Relaxed structures from a DFT study of these cases:
- W on In's site with added H near the interface of amorphous HfO2 on amorphous In3GaZn2O8
- W on In's site near the interface of amorphous HfO2 on amorphous In3GaZn2O8

They can include metastable forms and reference structures, such as a clean host or a free molecule. Learned potentials proposed many of the starting structures, and made any amorphous part.

A periodic cell (Ga10HHf40In29O160WZn20, charge +3, net moment 1 μB), relaxed in r2SCAN:
261
Lattice="11 0 0 0 11 0 0 0 26.6804" pbc="T T T"
O 4.331 5.751 0.344
In 1.709 9.247 0.251
O 5.047 0.031 0.524
O 3.453 8.262 0.74
Ga 0.824 4.089 0.75
O 10.498 5.402 0.934
In 9.623 1.834 0.953
Zn 5.009 1.895 1.068
O 0.391 7.795 1.15
O 6.983 5.308 1.421
Zn 6.885 7.385 1.408
O 7.388 9.644 1.472
O 8.833 7.34 1.607
In 9.567 9.4 1.784
In 1.866 0.966 1.91
O 0.554 2.619 1.925
In 4.848 9.504 1.938
O 0.646 10.244 1.873
O 1.92 5.058 2.003
Zn 7.166 0.451 2.144
In 3.628 6.519 2.121
In 8.853 5.256 2.329
O 3.529 2.173 2.407
Zn 5.871 4.117 2.389
Ga 0.698 6.451 2.419
O 9.176 0.418 2.488
O 6.367 2.273 2.511
O 9.099 3.197 2.788
O 5.374 7.613 2.775
O 3.097 10.426 2.894
Zn 2.981 3.807 3.277
O 2.075 7.342 3.331
O 4.575 5.003 3.464
O 5.763 10.718 3.518
In 1.478 9.27 3.612
O 10.477 5.895 3.687
Zn 4.217 0.867 3.779
Zn 7.692 2.369 3.941
O 10.213 9.084 3.89
In 10.943 3.401 3.97
O 7.853 5.619 4.247
O 0.601 1.298 4.266
In 9.895 0.115 4.499
In 5.765 6.536 4.626
In 9.212 7.368 4.664
O 1.818 3.9 4.803
O 7.971 0.664 4.994
O 7.255 8.047 5.015
In 6.601 9.929 5.267
O 3.47 1.385 5.455
O 3.811 6.861 5.604
O 6.998 3.053 5.674
O 9.742 3.67 5.66
O 1.825 9.444 5.667
Ga 8.049 4.607 5.817
In 1.497 1.155 6.152
In 2.567 5.245 6.181
Ga 3.304 8.471 6.294
O 4.686 9.728 6.303
O 6.222 5.413 6.353
O 10.63 0.013 6.534
O 9.944 7.889 6.568
Zn 5.365 3.564 6.703
Ga 4.23 0.446 6.831
Zn 0.341 9.164 6.936
In 7.57 1.408 6.974
O 7.312 10.343 7.223
O 5.503 1.605 7.454
O 3.728 4.125 7.507
O 8.712 5.317 7.483
O 0.977 5.457 7.474
In 10.506 3.947 7.649
O 2.735 0.399 7.935
O 0.795 2.238 7.877
Ga 9.229 7.019 7.963
O 2.68 8.071 7.983
O 9.01 2.328 8.112
Zn 6.61 5.974 8.105
In 10.289 0.589 8.53
O 7.585 7.476 8.835
Zn 1.524 6.688 8.863
O 0.487 9.717 8.901
O 6.268 4.285 9.031
In 6.943 9.551 9.053
Zn 2.168 2.114 9.187
In 2.666 9.73 9.249
O 10.521 7.052 9.343
Zn 5.359 1.144 9.41
In 4.273 4.32 9.533
O 8.966 10.054 9.637
O 7.212 1.267 9.732
O 4.897 10.227 9.706
In 7.968 3.352 9.801
O 10.015 4.225 9.798
O 3.952 2.295 9.934
O 5.064 6.987 9.943
O 2.776 5.624 10.196
Ga 10.319 8.85 10.169
O 10.419 1.113 10.519
O 2.006 7.961 10.611
Ga 9.81 5.872 10.791
O 2.462 10.989 11.01
O 1.661 2.801 11.085
In 7.067 7.097 11.149
W 3.732 7.211 11.134
In 8.438 0.54 11.236
O 8.004 5.266 11.209
O 6.811 9.157 11.2
O 9.185 7.652 11.313
In 10.598 2.965 11.586
H 2.869 10.285 11.571
Ga 5.303 10.084 11.703
Zn 0.707 0.315 11.825
O 8.499 2.665 11.787
O 10.954 9.492 11.909
In 3.664 1.892 12.021
In 2.035 4.662 12.04
O 3.813 8.952 12.022
O 4.068 4.011 12.076
O 10.93 5.205 12.135
O 5.536 0.874 12.241
O 5.335 6.76 12.499
O 2.701 6.562 12.843
In 1.387 8.255 12.829
Zn 8.021 4.18 12.936
O 10.885 1.459 13.129
In 9.187 8.755 13.12
O 8.288 10.687 13.092
Ga 4.921 5.103 13.28
O 2.694 0.924 13.581
O 6.353 4.114 13.797
O 10.739 7.441 13.835
O 5.399 9.883 13.765
O 1.274 3.873 13.903
O 7.741 7.526 13.912
Zn 5.916 8.02 14.032
Hf 6.437 0.497 14.332
O 9.238 4.495 14.386
Hf 10.988 5.508 14.377
Zn 3.499 10.299 14.398
Zn 9.815 0.672 14.661
Hf 1.232 1.96 14.712
O 2.334 8.674 14.653
O 4.292 5.334 15.009
O 5.182 1.935 15.105
O 0.532 10.889 15.341
O 8.136 0.429 15.443
Hf 3.201 7.043 15.548
O 10.487 2.39 15.643
Zn 8.267 6.7 15.562
O 4.974 8.015 15.701
Hf 5.81 3.909 15.801
O 1.497 5.938 15.77
O 2.476 2.35 16.241
O 9.995 5.92 16.209
O 5.903 10.816 16.232
O 7.476 2.795 16.348
O 3.145 10.682 16.297
Hf 9.274 3.812 16.437
O 6.917 5.479 16.381
Hf 1.371 9.745 16.736
Hf 4.348 1.197 16.899
O 7.698 7.984 17.004
O 2.561 7.846 17.326
Hf 5.871 8.972 17.262
Hf 7.813 0.923 17.37
O 4.637 3.418 17.354
O 10.842 8.273 17.367
O 0.163 4.12 17.564
Hf 0.619 6.36 17.641
O 9.522 10.702 17.674
Hf 2.053 3.319 17.926
O 9.262 2.118 18.219
O 8.649 4.669 18.181
O 5.967 1.302 18.347
Hf 9.088 8.819 18.344
Hf 7.099 6.032 18.361
O 5.353 7.423 18.449
O 4.528 9.946 18.543
O 7.266 10.048 18.549
O 1.31 10.697 18.481
O 3.378 1.878 18.695
O 2.187 5.209 18.683
O 0.909 2.162 19.129
Hf 10.504 0.59 19.256
O 5.999 4.827 19.336
Hf 10.066 3.709 19.441
Hf 3.651 8.188 19.444
Hf 5.254 3.018 19.477
O 10.693 5.9 19.482
O 8.364 7.215 19.484
O 1.536 7.759 19.781
O 10.045 9.504 19.998
Hf 2.518 0.704 20.14
Hf 5.921 10.742 20.077
O 6.844 2.452 20.522
Hf 1.549 5.813 20.641
O 3.657 6.569 20.647
O 9.828 1.977 20.697
O 8.708 4.532 20.708
O 4.531 1.066 20.759
O 2.737 9.746 20.771
O 5.094 9.063 20.934
O 0.642 0.212 21.019
O 0.489 4.026 21.032
O 4.291 3.71 21.15
Hf 9.302 6.369 21.154
Hf 0.719 9.095 21.219
O 7.36 10.688 21.405
O 2.3 1.959 21.742
O 0.112 6.995 21.877
Hf 7.515 3.502 22.01
Hf 0.31 2.174 22.099
O 8.033 7.623 22.096
Hf 4.407 5.511 22.238
O 6.419 5.212 22.393
O 2.268 5.659 22.533
Hf 3.908 9.157 22.632
Hf 4.159 2.179 22.678
Hf 8.215 9.534 22.679
O 1.969 8.577 22.846
O 10.227 9.41 22.806
O 4.194 0.058 23.134
O 8.864 5.369 23.077
O 6.204 2.379 23.264
O 8.922 2.616 23.282
O 4.801 7.382 23.287
O 4.036 4.071 23.638
O 0.598 0.692 23.725
O 0.449 3.28 23.823
Hf 7.261 6.591 23.809
Hf 1.348 6.87 23.834
O 7.273 8.649 24.273
O 8.615 10.92 24.273
O 3.219 1.863 24.582
Hf 9.726 4.219 24.555
Hf 7.529 1.708 24.684
Hf 10.512 10.263 24.699
O 6.134 0.196 24.931
O 10.932 5.917 24.922
O 3.741 9.211 24.873
O 5.755 5.805 25.006
O 2.796 6.301 25.06
O 0.575 8.505 25.248
Hf 4.125 0.136 25.27
Hf 1.17 1.915 25.265
O 8.05 3.506 25.499
O 8.408 6.259 25.499
Hf 3.848 4.322 25.611
Hf 4.477 7.381 25.596
Hf 7.277 9.882 26.064
O 10.835 0.59 26.203
O 10.598 3.14 26.206
O 9.284 9.152 26.228
O 2.171 3.503 26.317
Zn 6.765 4.691 26.292
O 5.295 3.173 26.371
Hf 10.027 7.118 26.364
O 2.369 0.308 26.5
O 6.02 8.302 26.563
O 7.911 0.963 26.669

A periodic cell (Ga10HHf40In29O160WZn20, charge +3, net moment 1 μB), relaxed in r2SCAN:
261
Lattice="11 0 0 0 11 0 0 0 26.6804" pbc="T T T"
O 4.351 5.743 0.342
In 1.725 9.247 0.26
O 5.06 0.028 0.533
O 3.472 8.261 0.745
Ga 0.844 4.079 0.751
In 9.646 1.829 0.95
O 10.522 5.396 0.93
Zn 5.022 1.898 1.068
O 0.412 7.789 1.147
O 7.001 5.311 1.425
Zn 6.911 7.395 1.415
O 7.42 9.633 1.471
O 8.86 7.338 1.613
In 9.603 9.395 1.79
In 1.885 0.953 1.948
O 0.577 2.611 1.926
O 0.686 10.223 1.907
O 1.944 5.045 2.001
In 4.86 9.505 1.952
Zn 7.19 0.449 2.118
In 3.654 6.511 2.119
In 8.877 5.255 2.324
O 3.55 2.167 2.416
Zn 5.896 4.125 2.411
Ga 0.725 6.443 2.411
O 9.21 0.414 2.482
O 6.395 2.282 2.487
O 9.131 3.198 2.79
O 5.394 7.612 2.775
O 3.123 10.416 2.943
Zn 3.002 3.801 3.286
O 2.105 7.315 3.335
O 4.593 5.006 3.484
O 5.797 10.732 3.505
O 10.51 5.888 3.683
In 1.525 9.24 3.666
Zn 4.249 0.871 3.797
Zn 7.72 2.356 3.912
O 10.254 9.087 3.905
In 10.968 3.414 3.971
O 7.893 5.626 4.24
O 0.659 1.313 4.281
In 9.948 0.131 4.492
In 5.787 6.554 4.634
In 9.237 7.37 4.654
O 1.837 3.912 4.813
O 8.017 0.672 4.974
O 7.28 8.058 4.993
In 6.644 9.944 5.253
O 3.518 1.424 5.464
O 7.042 3.058 5.633
O 9.808 3.699 5.688
O 3.854 6.9 5.654
O 1.843 9.31 5.738
Ga 8.102 4.606 5.804
In 1.539 1.244 6.193
In 2.561 5.307 6.15
O 6.271 5.4 6.324
O 4.741 9.75 6.293
Ga 3.371 8.492 6.408
O 10.665 0.053 6.53
Zn 5.368 3.554 6.593
O 9.938 7.899 6.561
Ga 4.26 0.454 6.842
In 7.609 1.43 6.949
Zn 0.308 9.201 6.931
O 7.37 10.365 7.199
O 5.54 1.636 7.427
O 3.778 4.194 7.41
O 8.734 5.323 7.491
O 1.039 5.517 7.531
In 10.565 3.968 7.694
O 2.74 0.321 7.873
O 0.832 2.243 7.943
Ga 9.245 7.031 7.964
O 9.022 2.359 8.109
Zn 6.681 5.919 8.076
O 2.982 8.062 8.191
In 10.303 0.609 8.532
O 7.577 7.492 8.808
Zn 1.557 6.763 8.932
O 0.501 9.688 8.882
H 4.439 7.42 8.993
In 6.978 9.62 9.041
O 6.26 4.335 9.106
O 10.527 7.06 9.342
Zn 5.384 1.253 9.397
Zn 2.109 1.84 9.368
In 4.212 4.345 9.431
In 2.66 9.781 9.403
O 8.986 10.073 9.631
O 7.238 1.266 9.741
O 4.961 10.32 9.68
In 7.973 3.362 9.803
O 10.023 4.242 9.812
O 4.952 7.064 9.774
O 3.953 2.368 9.895
Ga 10.333 8.866 10.174
O 2.82 5.673 10.296
O 10.412 1.141 10.514
O 1.853 7.991 10.742
O 2.375 0.306 10.776
Ga 9.822 5.886 10.798
In 7.068 7.094 11.017
O 1.62 2.877 11.125
O 8.017 5.279 11.21
O 6.805 9.141 11.184
In 8.482 0.563 11.252
W 3.663 7.214 11.318
O 9.178 7.663 11.295
In 10.584 2.972 11.607
Ga 5.333 10.169 11.623
Zn 0.776 0.331 11.827
O 8.492 2.684 11.795
O 3.88 8.935 11.767
O 10.838 9.581 11.925
In 3.588 1.838 11.956
In 2.014 4.644 12.118
O 4.011 3.96 12.156
O 10.917 5.25 12.168
O 5.516 0.92 12.257
O 5.329 6.635 12.326
In 1.232 8.283 12.819
Zn 8.02 4.204 12.932
O 2.658 6.563 12.922
O 10.837 1.43 13.133
In 9.084 8.77 13.089
O 8.174 10.692 13.086
Ga 4.944 5.024 13.284
O 2.619 0.928 13.566
O 5.288 9.861 13.667
O 6.379 4.089 13.835
O 7.683 7.502 13.905
O 10.635 7.48 13.871
O 1.195 3.873 13.953
Zn 5.905 8.054 14.016
Hf 6.371 0.476 14.309
O 9.208 4.505 14.409
Hf 10.941 5.536 14.387
Zn 3.417 10.332 14.37
O 2.325 8.675 14.556
Zn 9.769 0.653 14.671
Hf 1.171 1.951 14.718
O 4.294 5.345 14.989
O 5.167 1.935 15.126
O 8.073 0.448 15.438
O 0.486 10.867 15.351
Hf 3.168 7.047 15.485
Zn 8.241 6.7 15.563
O 10.427 2.359 15.662
O 4.949 8.004 15.669
Hf 5.791 3.905 15.831
O 1.47 5.954 15.753
O 2.442 2.322 16.239
O 9.971 5.932 16.228
O 5.824 10.76 16.175
O 3.099 10.665 16.285
O 7.455 2.813 16.392
Hf 9.259 3.819 16.447
O 6.897 5.481 16.396
Hf 1.331 9.743 16.756
Hf 4.308 1.171 16.887
O 7.68 7.985 17.001
Hf 5.846 8.957 17.244
O 2.519 7.852 17.275
Hf 7.802 0.939 17.372
O 4.579 3.427 17.36
O 10.815 8.273 17.382
O 0.159 4.117 17.554
Hf 0.617 6.369 17.639
O 9.506 10.707 17.678
Hf 2.054 3.316 17.919
O 9.248 2.117 18.238
O 8.644 4.672 18.194
O 5.942 1.29 18.317
Hf 9.064 8.822 18.348
Hf 7.09 6.027 18.369
O 5.329 7.409 18.436
O 4.509 9.938 18.531
O 7.239 10.048 18.528
O 1.288 10.696 18.494
O 3.361 1.858 18.691
O 2.18 5.21 18.678
O 0.898 2.167 19.131
Hf 10.487 0.593 19.265
O 5.991 4.808 19.331
Hf 10.071 3.711 19.442
Hf 3.647 8.183 19.445
Hf 5.238 3.003 19.47
O 10.692 5.896 19.483
O 8.354 7.214 19.488
O 1.537 7.757 19.767
O 10.032 9.503 20.003
Hf 2.505 0.7 20.145
Hf 5.909 10.732 20.066
O 6.836 2.43 20.506
Hf 1.55 5.809 20.639
O 3.657 6.563 20.647
O 9.82 1.982 20.708
O 8.709 4.529 20.712
O 4.524 1.058 20.752
O 2.729 9.744 20.771
O 5.082 9.051 20.92
O 0.631 0.211 21.025
O 0.49 4.026 21.038
O 4.292 3.7 21.147
Hf 9.305 6.365 21.154
Hf 0.714 9.091 21.216
O 7.349 10.666 21.394
O 2.298 1.954 21.747
O 0.118 6.995 21.872
Hf 7.516 3.479 21.994
Hf 0.308 2.174 22.106
O 8.036 7.619 22.096
Hf 4.414 5.503 22.235
O 6.429 5.196 22.391
O 2.274 5.654 22.532
Hf 3.908 9.15 22.632
Hf 4.162 2.167 22.677
Hf 8.218 9.53 22.678
O 1.971 8.574 22.843
O 10.23 9.404 22.807
O 4.206 0.049 23.134
O 8.88 5.372 23.079
O 6.209 2.365 23.259
O 8.923 2.614 23.282
O 4.806 7.376 23.282
O 4.044 4.062 23.635
O 0.603 0.687 23.73
O 0.455 3.274 23.828
Hf 7.276 6.581 23.809
Hf 1.362 6.865 23.835
O 7.285 8.64 24.274
O 8.622 10.917 24.274
O 3.226 1.849 24.581
Hf 9.734 4.216 24.556
Hf 7.533 1.707 24.689
Hf 10.521 10.254 24.699
O 6.144 0.189 24.938
O 10.946 5.912 24.92
O 3.75 9.205 24.874
O 5.767 5.799 25.003
O 2.811 6.298 25.061
O 0.591 8.501 25.25
Hf 4.137 0.128 25.276
Hf 1.183 1.904 25.271
O 8.061 3.502 25.505
O 8.423 6.252 25.502
Hf 3.863 4.316 25.606
Hf 4.493 7.378 25.597
Hf 7.296 9.872 26.064
O 10.853 0.573 26.211
O 10.612 3.131 26.208
O 9.302 9.144 26.226
O 2.186 3.499 26.309
Zn 6.774 4.689 26.298
O 5.31 3.158 26.352
Hf 10.046 7.114 26.362
O 2.387 0.306 26.516
O 6.037 8.296 26.564
O 7.926 0.957 26.674

A periodic cell (Ga10HHf40In29O160WZn20, charge +3, net moment 1 μB), relaxed in r2SCAN:
261
Lattice="11 0 0 0 11 0 0 0 26.6804" pbc="T T T"
O 4.359 5.742 0.341
In 1.73 9.248 0.26
O 5.074 0.026 0.522
Ga 0.84 4.088 0.747
O 3.475 8.258 0.74
O 10.517 5.401 0.926
In 9.642 1.833 0.951
Zn 5.04 1.898 1.063
O 0.419 7.789 1.145
O 7.002 5.312 1.426
Zn 6.912 7.391 1.412
O 7.42 9.64 1.474
O 8.862 7.346 1.596
In 9.602 9.403 1.792
In 1.886 0.953 1.937
O 0.586 2.612 1.918
In 4.87 9.504 1.942
O 0.685 10.225 1.898
O 1.948 5.062 1.977
Zn 7.195 0.447 2.138
In 3.655 6.515 2.116
In 8.881 5.267 2.323
O 3.559 2.159 2.401
Zn 5.906 4.13 2.429
Ga 0.728 6.448 2.413
O 9.213 0.421 2.488
O 6.403 2.286 2.482
O 9.135 3.204 2.765
O 5.397 7.614 2.769
O 3.127 10.412 2.915
Zn 3.003 3.798 3.243
O 2.106 7.315 3.345
O 4.589 5.009 3.481
O 5.794 10.731 3.506
O 10.508 5.906 3.681
In 1.527 9.248 3.657
Zn 4.24 0.861 3.791
Zn 7.745 2.352 3.896
O 10.256 9.088 3.895
In 10.96 3.385 3.957
O 7.896 5.637 4.227
O 0.658 1.299 4.283
In 9.949 0.117 4.511
In 5.787 6.572 4.631
O 1.819 3.926 4.744
In 9.246 7.378 4.661
O 8.02 0.676 4.968
O 7.29 8.069 4.985
In 6.642 9.951 5.254
O 3.511 1.39 5.46
O 7.055 3.061 5.599
O 3.846 6.925 5.633
O 9.799 3.686 5.668
O 1.857 9.379 5.716
Ga 8.103 4.617 5.79
In 2.514 5.35 6.048
In 1.542 1.21 6.2
O 6.273 5.412 6.302
O 4.75 9.743 6.32
Ga 3.36 8.505 6.409
O 10.675 0.042 6.544
Zn 5.378 3.54 6.487
O 9.963 7.918 6.561
Ga 4.267 0.449 6.853
In 7.603 1.445 6.946
Zn 0.358 9.194 6.962
O 3.729 4.121 7.207
O 7.391 10.377 7.182
O 5.534 1.646 7.418
O 8.755 5.336 7.462
O 1.031 5.5 7.481
In 10.563 3.959 7.673
O 2.76 0.362 7.912
O 0.841 2.244 7.949
Ga 9.228 7.051 7.944
O 9.041 2.344 8.095
Zn 6.687 5.918 8.066
O 2.81 8.099 8.131
In 10.31 0.603 8.543
O 7.556 7.505 8.774
O 6.306 4.193 8.893
Zn 1.525 6.745 8.891
O 0.495 9.702 8.917
In 6.952 9.641 9.012
In 4.25 4.482 9.143
Zn 2.166 1.888 9.339
O 10.498 7.053 9.337
Zn 5.359 1.35 9.403
In 2.688 9.757 9.406
O 8.968 10.068 9.63
O 4.955 10.4 9.635
O 7.225 1.266 9.722
In 7.983 3.344 9.779
O 10.021 4.225 9.812
O 3.995 2.553 9.992
O 5.07 6.556 9.97
O 2.787 5.563 10.196
Ga 10.299 8.85 10.161
O 10.366 1.139 10.532
O 2.336 0.302 10.748
O 1.892 7.867 10.712
Ga 9.778 5.872 10.786
In 7.009 7.08 10.995
O 6.782 9.144 11.131
In 8.428 0.546 11.245
O 1.615 2.811 11.173
O 7.968 5.256 11.182
W 3.737 7.121 11.187
O 9.133 7.641 11.294
In 10.544 2.952 11.635
H 4.675 3.769 11.626
O 3.884 8.912 11.574
Ga 5.306 10.149 11.585
Zn 0.712 0.292 11.796
O 8.445 2.679 11.811
In 3.485 1.688 11.947
O 10.881 9.509 11.91
In 1.968 4.643 11.997
O 5.469 0.919 12.229
O 10.886 5.218 12.152
O 4.072 3.925 12.368
O 5.346 6.812 12.513
O 2.797 6.425 12.808
In 1.316 8.187 12.752
Zn 7.97 4.213 12.935
O 10.829 1.406 13.14
In 9.139 8.753 13.088
O 8.165 10.672 13.082
Ga 4.898 5.264 13.451
O 2.588 0.872 13.608
O 5.243 9.877 13.641
O 10.707 7.434 13.823
O 1.231 3.869 13.912
O 6.33 4.231 13.863
O 7.73 7.593 13.998
Zn 5.926 8.111 14.02
Hf 6.354 0.46 14.302
O 9.204 4.494 14.393
Hf 10.954 5.507 14.377
Zn 3.403 10.283 14.401
O 2.381 8.592 14.496
Zn 9.755 0.645 14.675
Hf 1.161 1.957 14.714
O 5.179 1.937 15.127
O 4.24 5.35 15.146
O 8.057 0.443 15.443
O 0.465 10.866 15.374
Zn 8.243 6.71 15.597
Hf 3.176 7.087 15.607
O 10.423 2.371 15.654
O 4.973 8.023 15.689
O 1.467 5.973 15.757
Hf 5.788 3.894 15.854
O 2.431 2.31 16.241
O 9.97 5.924 16.214
O 5.797 10.746 16.162
O 3.068 10.641 16.305
O 7.455 2.812 16.395
Hf 9.249 3.826 16.442
O 6.903 5.475 16.414
Hf 1.28 9.771 16.809
Hf 4.294 1.154 16.888
O 7.676 7.972 17.052
O 2.507 7.9 17.336
Hf 5.853 8.961 17.265
Hf 7.806 0.942 17.377
O 4.557 3.416 17.37
O 10.799 8.265 17.403
O 0.155 4.119 17.548
Hf 0.582 6.346 17.635
O 9.52 10.71 17.689
Hf 2.057 3.317 17.92
O 9.242 2.123 18.245
O 8.654 4.686 18.192
O 5.937 1.293 18.308
Hf 7.092 6.033 18.383
O 5.315 7.415 18.447
Hf 9.058 8.83 18.38
O 4.516 9.954 18.541
O 7.247 10.069 18.537
O 1.272 10.718 18.531
O 3.349 1.845 18.69
O 2.166 5.218 18.672
O 0.888 2.187 19.144
Hf 10.471 0.608 19.293
O 5.987 4.801 19.322
Hf 10.07 3.721 19.447
Hf 5.23 3 19.473
O 10.689 5.905 19.49
O 8.354 7.219 19.513
Hf 3.643 8.205 19.465
O 1.537 7.778 19.808
O 10.022 9.521 20.029
Hf 5.909 10.753 20.077
Hf 2.495 0.721 20.17
O 6.831 2.421 20.503
Hf 1.551 5.825 20.644
O 3.659 6.568 20.643
O 9.806 2.002 20.721
O 8.695 4.537 20.704
O 4.518 1.075 20.759
O 2.726 9.769 20.79
O 5.08 9.069 20.928
O 0.619 0.232 21.047
O 0.476 4.045 21.05
O 4.288 3.709 21.146
Hf 9.307 6.365 21.173
Hf 0.712 9.106 21.241
O 7.35 10.672 21.401
O 2.29 1.977 21.763
O 0.118 7.001 21.885
Hf 7.519 3.477 21.99
Hf 0.296 2.193 22.122
O 8.039 7.625 22.106
Hf 4.418 5.513 22.235
O 6.432 5.198 22.388
O 2.278 5.665 22.532
Hf 3.909 9.162 22.645
Hf 4.161 2.183 22.685
Hf 8.217 9.537 22.688
O 10.23 9.407 22.822
O 1.973 8.584 22.857
O 4.2 0.064 23.136
O 8.881 5.372 23.077
O 6.21 2.374 23.256
O 8.927 2.622 23.285
O 4.809 7.382 23.281
O 4.046 4.075 23.634
O 0.597 0.7 23.737
O 0.457 3.29 23.838
Hf 7.277 6.585 23.812
Hf 1.362 6.871 23.842
O 7.282 8.646 24.28
O 8.623 10.927 24.276
O 3.228 1.865 24.586
Hf 9.73 4.229 24.567
Hf 7.533 1.714 24.69
Hf 10.519 10.263 24.711
O 6.146 0.196 24.928
O 10.949 5.918 24.925
O 3.761 9.213 24.875
O 5.77 5.804 25.003
O 2.813 6.304 25.064
Hf 4.14 0.14 25.276
Hf 1.182 1.912 25.277
O 0.591 8.508 25.253
O 8.058 3.509 25.507
O 8.43 6.251 25.496
Hf 3.863 4.318 25.608
Hf 4.497 7.38 25.598
Hf 7.29 9.884 26.069
O 10.855 0.581 26.22
O 10.608 3.135 26.209
O 9.299 9.155 26.227
O 5.312 3.154 26.339
O 2.184 3.506 26.31
Zn 6.766 4.687 26.304
Hf 10.046 7.124 26.366
O 2.389 0.308 26.51
O 6.037 8.301 26.569
O 7.925 0.962 26.671
